Relaxed structures from a DFT study of these cases:
- an O vacancy with added F near the interface of amorphous Al2O3 on amorphous InGaZnO4
- an O vacancy near the interface of amorphous Al2O3 on amorphous InGaZnO4

They can include metastable forms and reference structures, such as a clean host or a free molecule. Learned potentials proposed many of the starting structures, and made any amorphous part.

A periodic cell (Al52FGa20In20O157Zn20, charge +1), relaxed in r2SCAN:
270
Lattice="11 0 0 0 11 0 0 0 25.6374" pbc="T T T"
O 7.495 9.293 0.159
O 0.172 9.898 0.225
Ga 8.501 3.558 0.334
In 2.518 3.963 0.585
Zn 3.479 0.591 0.717
O 5.673 7.231 0.67
Zn 6.518 10.737 0.839
O 8.879 5.227 1.022
Ga 5.65 5.351 1.043
In 9.325 9.017 1.032
In 10.916 6.113 1.118
In 3.558 7.57 1.09
O 1.39 7.723 1.097
O 5.927 3.313 1.273
O 3.796 5.431 1.284
O 3.303 9.852 1.648
O 3.022 2.207 1.72
O 9.228 2.534 1.675
Zn 0.127 2.8 1.728
O 0.425 0.866 1.754
Zn 1.412 9.684 1.827
O 0.908 4.486 2.167
O 5.699 0.267 2.476
O 9.627 7.437 2.48
O 8.723 10.482 2.484
Ga 5.835 2.113 2.603
O 6.356 5.605 2.856
Zn 8.386 5.734 2.894
Ga 10.289 0.245 3.067
O 4.27 7.714 3.106
Ga 2.846 2.006 3.524
O 0.339 9.673 3.479
Zn 8.896 2.838 3.555
In 4.19 9.873 3.589
O 1.052 6.698 3.686
O 7.202 2.037 3.817
O 4.607 2.667 3.91
Ga 10.695 7.915 3.941
Zn 4.988 4.69 3.972
Ga 1.315 4.866 3.979
O 9.327 4.562 4.227
In 7.349 10.892 4.194
O 2.857 0.37 4.309
O 1.538 2.994 4.303
Zn 2.867 7.09 4.288
In 6.019 7.328 4.304
O 10.091 1.401 4.486
O 5.973 9.384 4.532
O 3.191 5.148 4.562
O 7.904 6.912 5.04
Zn 1.493 10.12 5.041
O 2.898 8.808 5.151
Ga 5.701 2.437 5.538
O 6.182 4.233 5.514
O 8.739 10.052 5.525
Zn 0.137 2.922 5.678
O 10.63 8.098 5.738
O 0.844 4.911 5.909
O 6.572 0.911 5.97
In 8.28 5.003 5.956
O 5.007 6.803 6.119
In 2.782 4.099 6.435
In 9.756 0.536 6.508
O 4.125 2.369 6.598
In 8.661 8.232 6.622
Zn 0.278 6.543 6.745
O 0.798 10.742 6.744
In 3.86 8.29 6.948
Zn 2.748 0.922 7.035
O 9.715 2.63 7.014
O 1.5 2.527 7.166
O 4.136 10.392 7.307
Zn 5.65 5.4 7.371
O 9.402 6.295 7.4
O 1.724 7.685 7.618
In 6.336 10.822 7.689
O 7.419 4.434 7.784
O 7.018 8.814 7.816
Ga 0.797 9.298 7.916
O 3.999 4.529 8.076
O 8.412 0.422 8.159
In 8.067 2.56 8.506
O 6.053 1.887 8.646
Ga 4.381 2.709 8.569
O 10.087 9.035 8.601
In 0.237 3.046 8.784
Zn 8.519 5.515 9.026
O 3.301 1.166 9.094
O 4.176 8.326 9.057
Ga 3.851 10.226 9.218
O 5.924 6.112 9.262
O 1.933 9.763 9.359
O 10.917 1.119 9.528
O 9.435 3.814 9.633
Zn 2.236 7.608 9.586
In 6.289 8.145 9.661
O 5.663 10.403 9.837
O 1.702 3.88 9.986
In 9.324 10.942 10.01
Zn 1.624 0.538 10.083
Ga 9.966 7.894 10.113
O 8.301 7.061 10.228
Ga 4.667 5.276 10.296
O 4.529 3.406 10.397
O 0.468 6.916 10.353
Zn 6.085 1.303 10.557
O 8.039 1.532 10.585
O 3.182 6.396 10.756
Ga 2.87 2.993 11.203
O 9.731 9.362 11.279
In 1.196 5.313 11.554
O 2.185 1.372 11.687
In 9.209 2.86 11.691
O 3.396 9.35 11.804
O 5.903 8.474 11.948
O 5.424 5.921 11.993
Zn 7.515 6.268 11.95
Ga 4.219 7.498 11.954
O 5.189 1.228 12.235
O 0.004 3.622 12.228
Zn 5.022 10.327 12.322
O 8.134 4.534 12.381
O 2.816 4.224 12.546
O 10.107 1.057 12.733
Ga 0.931 1.246 13.009
Ga 9.802 8.945 13.073
O 8.313 7.74 13.229
Ga 2.31 9.133 13.302
Zn 4.346 4.894 13.402
O 0.565 8.294 13.361
O 3.268 7.365 13.501
O 0.55 5.613 13.574
Ga 5.901 2.046 13.676
O 7.753 2.171 13.746
Ga 6.695 8.444 13.737
O 1.538 10.745 13.906
O 5.867 3.854 14.012
Al 0.11 3.97 14.014
Al 7.761 4.033 14.027
O 6.251 10.19 14.05
O 1.011 2.47 14.331
Al 0.678 6.986 14.566
O 9.512 9.969 14.557
In 9.31 1.11 14.753
O 9.47 3.734 14.785
O 7.493 5.547 15.036
O 3.12 9.232 15.127
O 5.767 7.602 15.22
Al 3.631 7.503 15.316
O 5.321 1.461 15.379
O 4.126 5.706 15.353
O 10.243 7.272 15.528
Al 1.939 10.437 15.64
Al 6.194 10.942 15.644
O 1.967 6.776 15.709
Al 5.835 5.694 15.788
O 3.09 3.419 15.857
O 0.685 4.272 15.992
Al 8.7 6.514 15.957
Al 9.859 8.993 15.991
Al 1.454 2.518 16.068
Al 2.432 5.062 16.089
O 7.837 0.326 16.205
O 2.271 0.982 16.328
O 8.23 8.255 16.337
Al 4.62 2.776 16.418
O 0.472 9.667 16.401
O 10.603 1.893 16.52
Al 9.92 3.624 16.606
O 5.782 4.113 16.764
O 5.548 9.761 16.788
Al 6.549 8.237 16.886
O 9.04 5.192 17.105
O 8.157 2.841 17.164
O 3.96 7.647 17.33
O 6.7 6.397 17.351
Al 7.383 4.376 17.475
Al 7.912 1.202 17.737
Al 4.199 9.309 17.823
O 2.724 10.14 17.751
O 4.293 1.952 17.933
O 2.433 5.242 17.875
O 1.597 2.592 18.082
Al 0.986 9.569 18.118
Al 2.644 1.041 18.154
Al 2.777 6.859 18.418
O 10.423 3.605 18.467
O 6.495 0.611 18.647
Al 10.905 1.814 18.553
O 1.362 7.89 18.608
O 10.216 9.109 18.637
O 9.325 0.868 18.739
O 6.798 8.543 18.685
O 0.86 0.224 18.834
Al 1.283 4.252 18.828
Al 7.284 6.856 19.062
O 7.598 4.671 19.212
O 9.025 6.773 19.248
Al 9.51 4.979 19.285
Al 10.708 7.468 19.364
Al 5.086 1.541 19.472
O 0.273 5.667 19.513
O 4.587 9.357 19.619
Al 9.479 10.36 19.647
Al 6.395 10.028 19.758
O 3.362 0.858 19.898
O 3.578 6.652 20.006
O 6.062 6.371 20.298
O 0.475 1.989 20.416
O 2.223 4.129 20.434
O 5.86 2.93 20.477
O 7.988 10.221 20.492
Al 6.48 4.625 20.589
Al 0.928 0.256 20.717
Al 4.917 7.778 20.719
O 1.996 9.781 20.846
O 5.613 0.415 20.9
O 9.592 4.608 21.004
Al 3.714 10.414 20.958
O 10.938 7.645 21.095
O 10.383 10.476 21.107
Al 2.993 5.516 21.241
Al 1.357 2.988 21.501
O 6.226 8.816 21.456
Al 10.986 5.786 21.636
Al 6.56 1.752 21.772
Al 1.543 8.228 21.779
O 3.63 8.326 21.934
O 1.738 6.392 22.067
Al 7.59 9.695 22.126
O 8.156 2.44 22.248
O 7.071 4.87 22.266
O 4.322 4.818 22.353
O 0.954 0.489 22.543
O 2.666 2.355 22.529
Al 8.784 4.282 22.529
O 0.537 4.061 22.585
O 3.849 10.895 22.783
Al 10.554 10.295 22.882
O 9.75 5.973 22.987
O 9.012 9.094 22.993
O 7.129 0.228 23.052
Al 4.031 3.217 23.102
O 5.466 2.166 23.157
Al 2.421 0.768 23.345
O 0.701 8.899 23.298
Al 5.803 5.447 23.369
Al 4.145 8.359 23.595
Al 5.39 0.163 23.741
O 5.375 7.075 23.681
Al 9.425 7.504 23.684
Al 8.504 1.575 23.782
O 9.916 0.537 24.163
O 9.365 3.608 24.177
Al 0.143 3.908 24.279
F 7.793 7.154 24.328
O 5.399 9.439 24.284
O 2.845 8.199 24.735
O 3.922 3.23 24.831
O 6.148 4.623 24.881
O 2.091 0.448 24.997
Al 6.404 8.09 24.984
Al 1.037 8.434 25.032
O 7.49 2.18 25.119
Al 5.717 2.747 25.18
O 0.998 5.131 25.195
O 10.294 7.622 25.209
O 0.566 2.545 25.338
O 5.242 0.882 25.39
Al 0.369 0.726 25.507

A periodic cell (Al52FGa20In20O157Zn20, net moment 1 μB), relaxed in r2SCAN:
270
Lattice="11 0 0 0 11 0 0 0 25.6374" pbc="T T T"
O 7.627 9.503 0.163
O 0.332 9.952 0.202
Ga 8.319 3.789 0.32
In 2.578 3.968 0.484
Zn 3.599 0.563 0.714
O 5.744 7.199 0.654
Zn 7.093 0.292 0.776
In 9.448 9.091 1.034
Ga 5.704 5.301 1.097
O 8.983 5.359 1.097
In 3.599 7.542 1.096
O 5.85 3.245 1.154
In 10.972 6.161 1.197
O 1.43 7.753 1.161
O 3.851 5.422 1.255
O 3.096 2.235 1.637
O 9.098 2.682 1.591
O 3.371 9.813 1.574
O 0.414 0.987 1.725
Zn 0 2.917 1.651
Zn 1.493 9.71 1.872
O 0.965 4.487 2.163
O 5.823 0.313 2.325
O 8.764 10.662 2.359
O 9.654 7.569 2.521
Ga 5.791 2.145 2.574
O 6.393 5.549 2.863
Zn 8.45 5.844 2.974
Ga 10.34 0.326 3.06
O 4.299 7.699 3.094
Ga 2.83 2.053 3.437
Zn 8.858 2.904 3.509
O 0.371 9.754 3.477
In 4.268 9.886 3.5
O 1.04 6.727 3.685
O 7.169 2.107 3.797
O 4.586 2.696 3.891
Zn 4.988 4.715 4.008
Ga 1.327 4.885 3.979
Ga 10.729 7.999 3.979
O 2.869 0.36 4.088
In 7.367 10.949 4.126
O 9.382 4.574 4.243
O 1.594 3.016 4.344
Zn 2.864 7.13 4.282
In 6.036 7.332 4.31
O 6.035 9.398 4.436
O 10.084 1.485 4.452
O 3.194 5.198 4.566
O 7.944 6.894 4.978
Zn 1.586 10.215 5.036
O 2.948 8.856 5.117
O 8.775 10.07 5.424
Ga 5.683 2.44 5.522
O 6.173 4.237 5.533
Zn 0.113 2.984 5.67
O 10.659 8.149 5.777
O 6.54 0.895 5.917
O 0.846 4.939 5.9
In 8.299 4.984 5.967
O 5.042 6.839 6.126
In 2.777 4.098 6.423
In 9.757 0.566 6.453
O 4.108 2.36 6.595
In 8.656 8.255 6.581
O 0.821 10.778 6.731
Zn 0.278 6.557 6.758
In 3.858 8.312 6.942
O 9.688 2.66 6.993
Zn 2.696 0.958 7.126
O 1.47 2.56 7.183
O 4.111 10.422 7.316
Zn 5.654 5.417 7.374
O 9.394 6.32 7.389
O 1.735 7.703 7.616
In 6.321 10.838 7.663
O 7.412 4.45 7.792
O 7.02 8.832 7.785
Ga 0.8 9.316 7.894
O 8.413 0.428 8.103
O 4.004 4.538 8.061
In 8.065 2.562 8.488
O 6.054 1.883 8.63
Ga 4.395 2.729 8.56
O 10.101 9.058 8.623
In 0.231 3.068 8.815
Zn 8.514 5.532 9.022
O 3.294 1.2 9.138
O 4.176 8.344 9.056
Ga 3.846 10.243 9.226
O 5.934 6.133 9.268
O 1.929 9.788 9.357
O 10.906 1.149 9.587
O 9.409 3.814 9.63
Zn 2.252 7.629 9.586
In 6.299 8.17 9.654
O 5.66 10.411 9.83
In 9.326 10.899 9.942
O 1.723 3.895 9.992
Zn 1.604 0.53 10.144
Ga 9.989 7.899 10.133
O 8.319 7.071 10.237
Ga 4.693 5.288 10.313
O 4.562 3.417 10.388
O 0.5 6.935 10.386
Zn 6.089 1.288 10.552
O 8.043 1.485 10.572
O 3.204 6.413 10.761
Ga 2.897 2.988 11.177
O 9.776 9.371 11.301
In 1.264 5.343 11.575
O 2.18 1.398 11.729
In 9.18 2.834 11.666
O 3.381 9.36 11.834
Zn 7.526 6.252 11.948
O 5.442 5.925 12.006
Ga 4.228 7.509 11.972
O 5.894 8.488 11.965
O 10.949 3.706 12.148
O 5.222 1.227 12.253
O 8.134 4.513 12.404
Zn 5.021 10.328 12.355
O 2.855 4.22 12.52
O 10.135 1.138 12.808
Ga 0.961 1.294 13.085
Ga 9.8 8.902 13.082
O 8.306 7.716 13.217
Ga 2.288 9.121 13.322
Zn 4.366 4.889 13.408
O 0.559 8.254 13.423
O 3.266 7.346 13.511
Ga 5.929 2.037 13.704
O 0.653 5.564 13.675
O 7.782 2.184 13.823
Ga 6.697 8.426 13.754
Al 0.003 3.975 13.89
O 1.511 10.754 13.93
O 5.875 3.844 14.03
Al 7.766 4.048 14.062
O 6.267 10.181 14.064
O 1.007 2.61 14.354
Al 0.68 6.958 14.649
O 9.487 9.909 14.569
In 9.307 1.039 14.787
O 9.49 3.863 14.842
O 7.476 5.555 15.054
O 3.104 9.226 15.114
O 5.747 7.595 15.22
O 4.135 5.686 15.345
Al 3.661 7.502 15.319
O 5.323 1.435 15.393
O 10.226 7.211 15.598
Al 1.933 10.428 15.659
Al 6.199 10.915 15.664
Al 5.833 5.66 15.822
O 1.991 6.764 15.771
O 3.071 3.386 15.867
Al 8.671 6.459 16.039
Al 9.83 8.95 16.022
Al 1.395 2.519 16.114
Al 2.499 5.047 16.117
O 7.843 0.27 16.232
O 2.233 0.987 16.322
O 10.534 1.863 16.432
Al 4.595 2.734 16.432
O 0.709 4.256 16.418
O 8.204 8.21 16.366
O 0.452 9.651 16.39
Al 9.845 3.562 16.673
O 5.74 4.077 16.791
O 5.543 9.743 16.796
Al 6.518 8.197 16.919
O 8.078 2.788 17.209
O 8.934 5.128 17.211
O 3.979 7.67 17.29
O 6.641 6.369 17.374
Al 7.286 4.298 17.613
O 2.721 10.148 17.719
Al 7.913 1.139 17.768
Al 4.198 9.314 17.84
O 4.285 1.901 17.948
O 2.608 5.215 17.89
O 1.533 2.52 18.126
Al 0.972 9.56 18.1
Al 2.625 1.026 18.164
Al 2.757 6.886 18.329
O 10.281 3.469 18.535
Al 1.127 4.311 18.472
O 6.495 0.528 18.648
O 1.374 7.926 18.582
O 10.191 9.073 18.607
Al 10.893 1.781 18.721
O 6.758 8.49 18.706
O 9.326 0.809 18.772
O 0.854 0.172 18.873
O 0.105 5.73 18.894
Al 7.205 6.775 19.132
Al 9.451 5.013 19.215
O 7.466 4.7 19.332
Al 10.678 7.415 19.277
O 8.934 6.802 19.357
Al 5.115 1.487 19.48
O 4.57 9.334 19.631
Al 9.49 10.3 19.67
Al 6.396 9.963 19.766
O 3.323 0.85 19.922
O 3.474 6.764 19.95
O 1.855 4.253 20.296
O 5.957 6.369 20.338
O 0.448 1.876 20.521
O 5.986 2.778 20.459
O 7.995 10.165 20.511
Al 1.001 0.165 20.741
Al 4.868 7.753 20.736
Al 6.162 4.604 20.755
O 5.575 0.326 20.879
O 2.063 9.707 20.859
O 9.766 4.667 20.953
Al 2.969 5.445 20.993
O 0.089 7.45 21.017
Al 3.77 10.428 20.968
O 10.439 10.389 21.114
Al 1.34 3.012 21.442
O 6.218 8.746 21.476
O 4.391 4.56 21.616
Al 1.694 8.109 21.71
Al 6.598 1.633 21.814
Al 0.108 5.694 21.756
O 3.635 8.264 22
O 1.867 6.269 22.107
Al 7.586 9.617 22.133
O 8.263 2.327 22.239
O 7.198 4.858 22.29
Al 8.852 4.138 22.364
O 2.713 2.433 22.473
O 1.063 0.357 22.583
O 0.505 3.986 22.626
O 3.894 10.917 22.778
Al 4.154 3.357 22.901
Al 10.585 10.324 22.888
O 6.997 0.104 23.003
O 9.052 9.114 23.003
O 5.624 2.391 23.124
O 9.906 6.005 23.077
Al 2.513 0.859 23.326
O 0.591 8.692 23.281
Al 9.961 7.673 23.506
O 5.056 6.475 23.583
Al 4.163 7.938 23.625
Al 6.549 5.705 23.689
Al 5.377 10.848 23.766
Al 8.713 1.756 23.877
O 10.011 0.574 24.178
O 9.323 3.58 24.156
F 7.534 7.166 24.197
O 5.392 9.129 24.242
Al 0.112 3.997 24.314
O 4.077 3.491 24.663
O 2.841 8.103 24.742
O 2.193 0.602 24.991
Al 5.711 2.621 25.029
O 6.736 4.658 25.102
Al 1.098 8.418 25.095
O 5.221 0.82 25.239
O 7.521 1.981 25.18
O 1.014 5.2 25.206
Al 6.551 8.283 25.249
O 0.579 2.624 25.328
O 10.323 7.677 25.25
Al 0.483 0.795 25.511

A periodic cell (Al52FGa20In20O157Zn20, charge +1), relaxed in r2SCAN:
270
Lattice="11 0 0 0 11 0 0 0 25.6374" pbc="T T T"
O 7.617 9.498 0.188
O 0.325 9.953 0.226
Ga 8.324 3.784 0.322
In 2.582 3.969 0.484
Zn 7.027 0.281 0.731
Zn 3.589 0.564 0.709
O 5.749 7.203 0.677
In 9.443 9.094 1.042
Ga 5.707 5.304 1.103
O 8.984 5.354 1.113
In 3.602 7.539 1.097
O 5.852 3.246 1.166
In 10.97 6.162 1.192
O 1.432 7.751 1.173
O 3.853 5.419 1.274
O 3.097 2.235 1.641
O 9.101 2.68 1.601
Zn 0.002 2.921 1.647
O 3.376 9.817 1.583
O 0.423 0.993 1.738
Zn 1.499 9.707 1.876
O 0.956 4.491 2.178
O 5.831 0.307 2.337
O 8.789 10.637 2.405
O 9.659 7.567 2.533
Ga 5.806 2.14 2.579
O 6.396 5.554 2.878
Zn 8.456 5.838 2.981
Ga 10.36 0.325 3.074
O 4.307 7.702 3.099
Ga 2.841 2.05 3.438
Zn 8.864 2.899 3.511
O 0.391 9.753 3.492
In 4.282 9.887 3.499
O 1.051 6.729 3.706
O 7.179 2.097 3.808
O 4.597 2.69 3.895
Zn 4.993 4.706 4.008
Ga 1.338 4.886 3.983
Ga 10.741 8.001 3.981
O 2.887 0.361 4.099
In 7.382 10.941 4.128
O 9.37 4.567 4.263
Zn 2.874 7.13 4.282
In 6.039 7.33 4.309
O 1.618 3.017 4.362
O 6.044 9.395 4.442
O 10.099 1.481 4.471
O 3.204 5.198 4.571
O 7.939 6.895 4.993
Zn 1.605 10.215 5.04
O 2.96 8.854 5.122
Ga 5.69 2.429 5.524
O 6.176 4.228 5.539
O 8.776 10.071 5.454
Zn 0.114 2.979 5.671
O 10.655 8.142 5.779
O 6.558 0.89 5.925
O 0.849 4.93 5.903
In 8.287 4.987 5.975
O 5.05 6.838 6.128
In 2.779 4.07 6.406
In 9.763 0.564 6.472
O 4.115 2.34 6.594
In 8.664 8.252 6.596
Zn 0.281 6.551 6.75
O 0.822 10.768 6.727
In 3.865 8.308 6.942
O 9.693 2.649 7.003
Zn 2.704 0.951 7.136
O 1.47 2.546 7.185
O 4.118 10.415 7.312
Zn 5.646 5.412 7.383
O 9.398 6.312 7.391
O 1.738 7.702 7.608
In 6.333 10.83 7.665
O 7.415 4.448 7.799
O 7.026 8.82 7.791
Ga 0.804 9.312 7.895
O 3.998 4.526 8.037
O 8.421 0.421 8.119
In 8.069 2.559 8.498
O 6.062 1.882 8.632
Ga 4.401 2.728 8.56
O 10.102 9.053 8.611
In 0.238 3.056 8.823
Zn 8.523 5.525 9.031
O 4.18 8.34 9.05
O 3.309 1.187 9.139
Ga 3.858 10.237 9.223
O 5.923 6.127 9.272
O 1.936 9.78 9.35
O 10.935 1.116 9.537
O 9.416 3.806 9.631
Zn 2.252 7.623 9.581
In 6.295 8.161 9.66
O 5.683 10.4 9.803
O 1.721 3.899 9.989
In 9.342 10.914 9.961
Ga 9.985 7.9 10.126
Zn 1.622 0.517 10.154
O 8.315 7.074 10.225
Ga 4.695 5.292 10.341
O 4.557 3.423 10.379
O 0.492 6.93 10.366
Zn 6.095 1.271 10.551
O 8.05 1.488 10.571
O 3.202 6.421 10.761
Ga 2.896 2.995 11.178
O 9.766 9.372 11.289
In 1.256 5.347 11.575
O 2.177 1.407 11.725
In 9.165 2.836 11.696
O 3.38 9.375 11.83
O 5.439 5.936 12.016
Zn 7.524 6.27 11.96
Ga 4.225 7.519 11.976
O 5.893 8.496 11.951
O 10.942 3.71 12.149
O 5.225 1.229 12.243
O 8.128 4.529 12.395
Zn 5.004 10.335 12.393
O 2.86 4.236 12.51
O 10.136 1.127 12.787
Ga 0.958 1.298 13.086
Ga 9.799 8.916 13.08
O 8.301 7.734 13.202
Ga 2.284 9.131 13.323
Zn 4.357 4.897 13.429
O 0.554 8.261 13.406
O 3.259 7.359 13.508
Ga 5.933 2.044 13.695
O 0.648 5.577 13.662
O 7.791 2.195 13.79
Ga 6.695 8.434 13.758
Al 0.001 3.987 13.895
O 1.509 10.761 13.929
O 5.876 3.848 14.018
Al 7.759 4.066 14.059
O 6.255 10.189 14.061
O 1.005 2.618 14.345
Al 0.673 6.969 14.642
O 9.483 9.92 14.565
In 9.304 1.048 14.784
O 9.481 3.873 14.834
O 7.469 5.574 15.046
O 3.105 9.238 15.108
O 5.744 7.61 15.218
O 4.134 5.699 15.344
Al 3.655 7.514 15.322
O 5.322 1.448 15.382
O 10.218 7.222 15.586
Al 1.935 10.437 15.665
Al 6.19 10.926 15.665
Al 5.831 5.68 15.83
O 1.985 6.774 15.762
O 3.069 3.4 15.859
Al 8.665 6.47 16.041
Al 9.827 8.961 16.021
Al 1.391 2.529 16.109
Al 2.489 5.057 16.117
O 7.836 0.282 16.225
O 2.233 1 16.317
O 10.528 1.872 16.417
Al 4.593 2.748 16.426
O 0.702 4.265 16.401
O 8.201 8.224 16.362
O 0.45 9.659 16.387
Al 9.841 3.57 16.671
O 5.741 4.09 16.784
O 5.538 9.754 16.798
Al 6.518 8.213 16.924
O 8.076 2.794 17.206
O 8.929 5.136 17.207
O 3.972 7.678 17.289
O 6.639 6.386 17.374
Al 7.284 4.302 17.615
O 2.716 10.157 17.71
Al 7.912 1.145 17.766
Al 4.193 9.322 17.843
O 4.287 1.913 17.943
O 2.599 5.225 17.888
O 1.528 2.529 18.121
Al 0.966 9.568 18.099
Al 2.625 1.038 18.16
Al 2.753 6.894 18.334
O 10.28 3.477 18.533
Al 1.125 4.318 18.481
O 6.494 0.537 18.649
O 1.372 7.936 18.589
O 10.187 9.079 18.606
Al 10.891 1.789 18.728
O 6.756 8.501 18.711
O 9.326 0.814 18.77
O 0.854 0.179 18.875
O 0.104 5.737 18.902
Al 7.203 6.785 19.135
Al 9.448 5.021 19.218
O 7.463 4.708 19.332
Al 10.676 7.423 19.283
O 8.932 6.81 19.359
Al 5.114 1.5 19.477
O 4.565 9.344 19.634
Al 9.486 10.305 19.67
Al 6.393 9.974 19.768
O 3.325 0.863 19.916
O 3.473 6.769 19.952
O 1.857 4.255 20.299
O 5.958 6.38 20.346
O 0.445 1.881 20.524
O 5.984 2.789 20.464
O 7.992 10.173 20.515
Al 0.994 0.169 20.743
Al 4.864 7.761 20.738
Al 6.162 4.614 20.759
O 5.573 0.338 20.883
O 2.066 9.717 20.869
O 9.761 4.676 20.958
Al 2.968 5.45 20.998
O 0.085 7.459 21.026
Al 3.77 10.446 20.964
O 10.435 10.39 21.116
Al 1.34 3.015 21.445
O 6.21 8.757 21.487
O 4.391 4.572 21.63
Al 1.696 8.112 21.711
Al 6.597 1.642 21.814
Al 0.104 5.7 21.759
O 3.629 8.254 22.009
O 1.861 6.27 22.11
Al 7.585 9.622 22.135
O 8.263 2.331 22.247
O 7.198 4.86 22.299
Al 8.852 4.138 22.367
O 2.71 2.437 22.482
O 1.052 0.366 22.588
O 0.498 3.985 22.63
O 3.889 10.921 22.779
Al 4.153 3.36 22.904
Al 10.581 10.325 22.889
O 7 0.11 23.011
O 9.048 9.117 23.011
O 5.622 2.391 23.132
O 9.912 6.006 23.092
Al 2.506 0.86 23.327
O 0.588 8.697 23.295
Al 9.96 7.677 23.511
O 5.062 6.484 23.622
Al 4.161 7.943 23.632
Al 6.552 5.706 23.698
Al 5.373 10.851 23.759
Al 8.707 1.75 23.881
O 10.008 0.572 24.193
O 9.321 3.579 24.171
F 7.54 7.165 24.213
Al 0.111 3.998 24.317
O 5.389 9.137 24.255
O 4.079 3.494 24.671
O 2.842 8.109 24.757
O 2.186 0.594 24.994
Al 5.712 2.631 25.032
O 6.737 4.66 25.116
Al 1.096 8.423 25.103
O 5.223 0.818 25.246
O 7.518 1.983 25.188
O 1.016 5.197 25.216
O 0.583 2.627 25.336
O 10.319 7.681 25.263
Al 6.546 8.277 25.251
Al 0.477 0.795 25.515
